Relaxed structures from a DFT study of Ti(OMe)4 adsorbed on bare C54-TiSi2(001)

They can include metastable forms and reference structures, such as a clean host or a free molecule. Learned potentials proposed many of the starting structures, and made any amorphous part.

A slab (4 C, 12 H, 4 O, 64 Si and 33 Ti atoms), relaxed in optB88-vdW with the first 48 atoms held:
117
Lattice="12.6778 0 0 -1.7814 12.6219 0 0 0 30.312" pbc="T T F"
Si 5.014 0.257 5.052
Ti 2.265 0.789 5.052
Si 12.195 1.321 5.052
Si 9.545 1.835 5.052
Ti 6.797 2.366 5.052
Si 4.05 2.899 5.052
Si 1.398 3.412 5.052
Ti 11.329 3.945 5.052
Si 8.581 4.476 5.052
Si 5.93 4.99 5.052
Ti 3.183 5.522 5.052
Si 0.434 6.054 5.052
Si 10.462 6.568 5.052
Ti 7.714 7.1 5.052
Si 4.966 7.632 5.052
Si 2.316 8.146 5.052
Ti -0.433 8.677 5.052
Si 9.498 9.21 5.052
Si 6.847 9.723 5.052
Ti 4.099 10.256 5.052
Si 1.351 10.787 5.052
Si -1.299 11.3 5.052
Ti 8.631 11.833 5.052
Si 5.883 12.365 5.052
Ti 0 0 7.201
Si 9.93 0.532 7.201
Si 7.279 1.046 7.201
Ti 4.532 1.578 7.201
Si 1.783 2.11 7.201
Si 11.811 2.623 7.201
Ti 9.063 3.156 7.201
Si 6.315 3.688 7.201
Si 3.665 4.201 7.201
Ti 0.916 4.733 7.201
Si 10.847 5.265 7.201
Si 8.196 5.779 7.201
Ti 5.448 6.311 7.201
Si 2.701 6.843 7.201
Si 0.049 7.357 7.201
Ti 9.98 7.889 7.201
Si 7.231 8.421 7.201
Si 4.581 8.934 7.201
Ti 1.834 9.466 7.201
Si -0.914 9.999 7.201
Si 9.113 10.512 7.201
Ti 6.364 11.045 7.201
Si 3.617 11.576 7.201
Si 0.966 12.089 7.201
Si 5.346 2.701 9.286
Si 0.189 3.57 9.303
Si 9.714 4.338 9.297
Si 4.462 5.354 9.279
Si 6.376 7.364 9.347
Si 5.418 10.035 9.335
Si 10.01 11.562 9.317
Si 3.586 0.523 9.394
Si 0.998 1.01 9.401
Ti 10.881 1.575 9.399
Si 8.278 2.07 9.4
Ti 2.768 3.107 9.385
Ti 7.178 4.763 9.435
Si 1.838 5.754 9.384
Ti 11.782 6.248 9.443
Si 9.041 6.899 9.384
Ti 3.627 7.906 9.369
Si 0.909 8.377 9.39
Si 10.945 8.87 9.362
Ti 8.18 9.479 9.359
Si 2.808 10.479 9.385
Ti 0.064 11.003 9.412
Si 7.285 12.073 9.399
Ti 6.324 0.048 9.462
Si 11.23 3.848 10.931
Si 6.717 2.542 11.203
Si 11.462 0.095 11.393
Ti 4.646 4.169 11.402
Ti 10.47 10.256 11.438
Si 3.788 1.719 11.538
Si 1.919 4.412 11.471
Si 6.567 6.188 11.46
Ti 1.526 7.043 11.505
Si 8.671 8.139 11.511
Ti 6.051 8.753 11.462
Si 0.564 9.547 11.53
Si 7.792 10.87 11.532
Si 5.256 11.165 11.513
Ti 2.271 11.754 11.519
Si -0.414 12.45 11.521
Ti 8.708 0.841 11.621
Ti 9.456 5.564 11.602
Si 11.237 7.746 11.578
Si 3.303 9.214 11.613
Ti 0.395 2.29 11.678
Si 4.195 6.967 11.824
Si -0.511 5.643 12.322
Si 6.108 0.488 12.35
O 9.508 1.821 13.246
O 9.04 4.64 13.291
Ti 10.751 3.527 13.387
O -0.279 2.279 13.53
H 7.28 3.765 13.947
C 7.978 4.566 14.237
H 7.434 5.521 14.269
C 9.256 1.22 14.535
H 9.63 0.186 14.553
H 12.392 0.567 14.708
H 8.177 1.213 14.746
H 1.257 1.465 14.668
C 0.164 1.571 14.689
O 11.06 4.154 15.087
H 8.387 4.346 15.233
H 9.768 1.79 15.324
H 10.304 6.059 15.438
H -0.133 2.133 15.584
H -0.618 5.863 15.677
C 11.084 5.369 15.799
H 10.916 5.172 16.868

The free adsorbate (4 C, 12 H, 4 O and 1 Ti atoms), relaxed in optB88-vdW:
21
pbc="F F F"
Ti -0.001 0.008 -0.004
C -0.724 -0.296 2.945
O -0.84 -0.418 1.547
H 0.109 0.369 3.218
H -1.654 0.118 3.361
H -0.551 -1.283 3.396
C 0.178 -2.119 -2.185
O 0.401 -1.489 -0.946
H 1.138 -2.405 -2.636
H -0.352 -1.452 -2.881
H -0.423 -3.029 -2.042
C -2.388 1.627 -0.989
O -1.102 1.052 -0.998
H -2.311 2.721 -0.924
H -2.98 1.263 -0.137
H -2.916 1.371 -1.918
C 2.935 0.785 0.231
O 1.539 0.885 0.383
H 3.3 1.585 -0.43
H 3.22 -0.186 -0.2
H 3.425 0.893 1.209

A slab (64 Si and 32 Ti atoms), relaxed in rev-vdW-DF2 with the first 48 atoms held:
96
Lattice="12.6175 0 0 -1.7729 12.5619 0 0 0 30.168" pbc="T T F"
Si 4.99 0.255 5.028
Ti 2.255 0.785 5.028
Si 12.138 1.314 5.028
Si 9.5 1.826 5.028
Ti 6.765 2.355 5.028
Si 4.03 2.885 5.028
Si 1.392 3.396 5.028
Ti 11.275 3.926 5.028
Si 8.541 4.455 5.028
Si 5.902 4.967 5.028
Ti 3.168 5.496 5.028
Si 0.432 6.026 5.028
Si 10.412 6.536 5.028
Ti 7.678 7.066 5.028
Si 4.942 7.595 5.028
Si 2.305 8.107 5.028
Ti -0.43 8.636 5.028
Si 9.453 9.166 5.028
Si 6.814 9.677 5.028
Ti 4.08 10.207 5.028
Si 1.344 10.736 5.028
Si -1.293 11.247 5.028
Ti 8.59 11.777 5.028
Si 5.855 12.306 5.028
Ti 0 0 7.167
Si 9.883 0.53 7.167
Si 7.244 1.041 7.167
Ti 4.51 1.571 7.167
Si 1.775 2.1 7.167
Si 11.755 2.611 7.167
Ti 9.02 3.141 7.167
Si 6.285 3.67 7.167
Si 3.647 4.181 7.167
Ti 0.912 4.71 7.167
Si 10.795 5.24 7.167
Si 8.157 5.751 7.167
Ti 5.422 6.281 7.167
Si 2.688 6.811 7.167
Si 0.049 7.322 7.167
Ti 9.932 7.852 7.167
Si 7.197 8.381 7.167
Si 4.559 8.892 7.167
Ti 1.825 9.421 7.167
Si -0.91 9.951 7.167
Si 9.069 10.462 7.167
Ti 6.334 10.992 7.167
Si 3.6 11.521 7.167
Si 0.961 12.032 7.167
Si 3.612 0.516 9.34
Si 0.954 1.001 9.293
Si 8.252 2.013 9.32
Si 5.334 2.64 9.282
Si 0.087 3.64 9.281
Si 9.786 4.266 9.321
Si 4.468 5.284 9.291
Si 1.809 5.762 9.341
Si 8.981 6.891 9.318
Si 6.341 7.309 9.312
Ti 3.606 7.869 9.34
Si 0.883 8.372 9.324
Si 10.866 8.892 9.296
Ti 8.132 9.421 9.273
Si 5.398 9.95 9.296
Si 2.767 10.471 9.324
Ti 0.042 10.975 9.343
Si 9.925 11.534 9.312
Si 7.286 11.952 9.32
Ti 6.345 0.002 9.414
Ti 10.836 1.572 9.382
Ti 2.713 3.141 9.368
Ti 7.203 4.708 9.38
Ti 11.696 6.277 9.414
Si 6.877 2.564 11.173
Si 11.165 3.719 11.174
Si 11.364 0.166 11.442
Ti 8.573 0.601 11.434
Si 3.406 1.732 11.447
Ti 0.619 2.304 11.42
Ti 4.808 3.982 11.417
Si 2.033 4.551 11.445
Ti 9.46 5.679 11.433
Si 6.676 6.114 11.439
Si 4.117 6.457 11.426
Ti 5.863 8.591 11.429
Ti 10.401 10.251 11.428
Si -0.472 12.389 11.431
Ti 1.441 7.11 11.476
Si 11.119 7.801 11.469
Si 8.545 8.235 11.503
Si 3.141 9.272 11.462
Si 0.504 9.569 11.462
Si 7.719 10.607 11.502
Si 5.142 11.04 11.473
Ti 2.208 11.733 11.475
Si 6.008 0.54 12.161
Si -0.592 5.742 12.163

A slab (64 Si and 32 Ti atoms), relaxed in vdW-DF2 with the first 48 atoms held:
96
Lattice="12.8861 0 0 -1.8106 12.8293 0 0 0 30.81" pbc="T T F"
Si 5.096 0.261 5.135
Ti 2.303 0.802 5.135
Si 12.396 1.342 5.135
Si 9.702 1.865 5.135
Ti 6.909 2.405 5.135
Si 4.116 2.946 5.135
Si 1.421 3.468 5.135
Ti 11.515 4.009 5.135
Si 8.722 4.55 5.135
Si 6.028 5.072 5.135
Ti 3.235 5.613 5.135
Si 0.442 6.154 5.135
Si 10.634 6.676 5.135
Ti 7.841 7.217 5.135
Si 5.048 7.757 5.135
Si 2.354 8.28 5.135
Ti -0.44 8.82 5.135
Si 9.654 9.361 5.135
Si 6.959 9.883 5.135
Ti 4.166 10.424 5.135
Si 1.373 10.964 5.135
Si -1.321 11.486 5.135
Ti 8.773 12.027 5.135
Si 5.979 12.568 5.135
Ti 0 0 7.319
Si 10.093 0.541 7.319
Si 7.399 1.063 7.319
Ti 4.606 1.604 7.319
Si 1.813 2.144 7.319
Si 12.005 2.666 7.319
Ti 9.212 3.207 7.319
Si 6.419 3.749 7.319
Si 3.725 4.27 7.319
Ti 0.931 4.811 7.319
Si 11.025 5.352 7.319
Si 8.331 5.873 7.319
Ti 5.538 6.415 7.319
Si 2.745 6.956 7.319
Si 0.05 7.478 7.319
Ti 10.144 8.019 7.319
Si 7.35 8.559 7.319
Si 4.656 9.081 7.319
Ti 1.864 9.622 7.319
Si -0.929 10.163 7.319
Si 9.262 10.685 7.319
Ti 6.469 11.226 7.319
Si 3.677 11.766 7.319
Si 0.982 12.288 7.319
Si 5.423 2.765 9.437
Si 4.534 5.42 9.379
Si 1.06 0.982 9.54
Ti 11.019 1.621 9.517
Si 8.362 2.17 9.536
Ti 2.778 3.165 9.513
Si 0.048 3.709 9.454
Si 1.851 5.812 9.542
Si 9.215 7.015 9.461
Si 6.43 7.443 9.513
Ti 3.7 8.029 9.533
Ti 8.271 9.668 9.49
Si 5.476 10.222 9.461
Si 10.124 11.823 9.495
Si 7.362 12.278 9.488
Ti 6.41 0.075 9.628
Si 3.615 0.526 9.558
Si 9.98 4.29 9.55
Ti 7.328 4.826 9.558
Ti 11.947 6.413 9.628
Si 0.901 8.493 9.57
Si 11.192 9.044 9.553
Si 2.833 10.611 9.577
Ti 0.03 11.211 9.6
Si 6.81 2.595 11.43
Si 11.52 4.064 11.435
Si 11.455 0.2 11.645
Ti 8.695 0.764 11.611
Ti 0.465 2.349 11.585
Ti 4.721 4.299 11.551
Ti 9.631 5.758 11.606
Si 8.695 8.18 11.598
Ti 6.185 8.931 11.564
Ti 10.525 10.48 11.605
Si 7.826 11.162 11.641
Si 4.232 1.757 11.7
Si 2.044 4.41 11.711
Si 6.799 6.273 11.668
Ti 1.74 7.043 11.699
Si 5.196 11.288 11.679
Ti 2.313 11.944 11.696
Si 11.073 8.012 11.9
Si 3.331 9.317 11.889
Si -0.726 12.712 11.974
Si 4.413 7.165 12.159
Si 0.157 10.595 12.267
Si -0.634 6.165 12.559
Si 6.282 0.426 12.701

A slab (64 Si and 32 Ti atoms), relaxed in optB88-vdW with the first 48 atoms held:
96
Lattice="12.6778 0 0 -1.7814 12.6219 0 0 0 30.312" pbc="T T F"
Si 5.014 0.257 5.052
Ti 2.265 0.789 5.052
Si 12.195 1.321 5.052
Si 9.545 1.835 5.052
Ti 6.797 2.366 5.052
Si 4.05 2.899 5.052
Si 1.398 3.412 5.052
Ti 11.329 3.945 5.052
Si 8.581 4.476 5.052
Si 5.93 4.99 5.052
Ti 3.183 5.522 5.052
Si 0.434 6.054 5.052
Si 10.462 6.568 5.052
Ti 7.714 7.1 5.052
Si 4.966 7.632 5.052
Si 2.316 8.146 5.052
Ti -0.433 8.677 5.052
Si 9.498 9.21 5.052
Si 6.847 9.723 5.052
Ti 4.099 10.256 5.052
Si 1.351 10.787 5.052
Si -1.299 11.3 5.052
Ti 8.631 11.833 5.052
Si 5.883 12.365 5.052
Ti 0 0 7.201
Si 9.93 0.532 7.201
Si 7.279 1.046 7.201
Ti 4.532 1.578 7.201
Si 1.783 2.11 7.201
Si 11.811 2.623 7.201
Ti 9.063 3.156 7.201
Si 6.315 3.688 7.201
Si 3.665 4.201 7.201
Ti 0.916 4.733 7.201
Si 10.847 5.265 7.201
Si 8.196 5.779 7.201
Ti 5.448 6.311 7.201
Si 2.701 6.843 7.201
Si 0.049 7.357 7.201
Ti 9.98 7.889 7.201
Si 7.231 8.421 7.201
Si 4.581 8.934 7.201
Ti 1.834 9.466 7.201
Si -0.914 9.999 7.201
Si 9.113 10.512 7.201
Ti 6.364 11.045 7.201
Si 3.617 11.576 7.201
Si 0.966 12.089 7.201
Si 0.958 1.021 9.323
Si 5.362 2.663 9.324
Ti 2.724 3.155 9.33
Si 0.085 3.647 9.324
Si 4.492 5.289 9.323
Si 6.37 7.338 9.346
Si 10.933 8.92 9.337
Ti 8.172 9.466 9.302
Si 5.411 10.013 9.337
Si 9.975 11.596 9.345
Si 3.625 0.591 9.428
Ti 10.878 1.575 9.409
Si 8.302 2.027 9.365
Si 9.825 4.283 9.366
Ti 7.248 4.737 9.409
Si 1.823 5.719 9.428
Si 9.026 6.927 9.351
Ti 3.621 7.912 9.41
Si 0.903 8.385 9.371
Si 2.762 10.55 9.371
Ti 0.045 11.021 9.41
Si 7.318 12.006 9.351
Ti 6.368 0.003 9.464
Ti 11.757 6.309 9.464
Si 6.898 2.504 11.213
Si 11.229 3.805 11.216
Ti 5.883 8.631 11.443
Ti 10.458 10.302 11.442
Si 11.409 0.158 11.484
Ti 8.644 0.596 11.469
Ti 0.536 2.294 11.464
Ti 4.916 4.016 11.465
Ti 9.482 5.714 11.469
Si 6.717 6.154 11.484
Si 4.203 6.457 11.455
Ti 1.507 7.083 11.508
Si 8.563 8.284 11.548
Si 3.127 9.421 11.529
Si 0.541 9.514 11.53
Si 7.779 10.647 11.548
Ti 2.16 11.851 11.508
Si -0.538 12.473 11.457
Si 3.263 1.984 11.57
Si 2.186 4.327 11.572
Si 11.081 7.851 11.553
Si 5.263 11.083 11.551
Si 6.066 0.483 12.238
Si -0.618 5.829 12.237
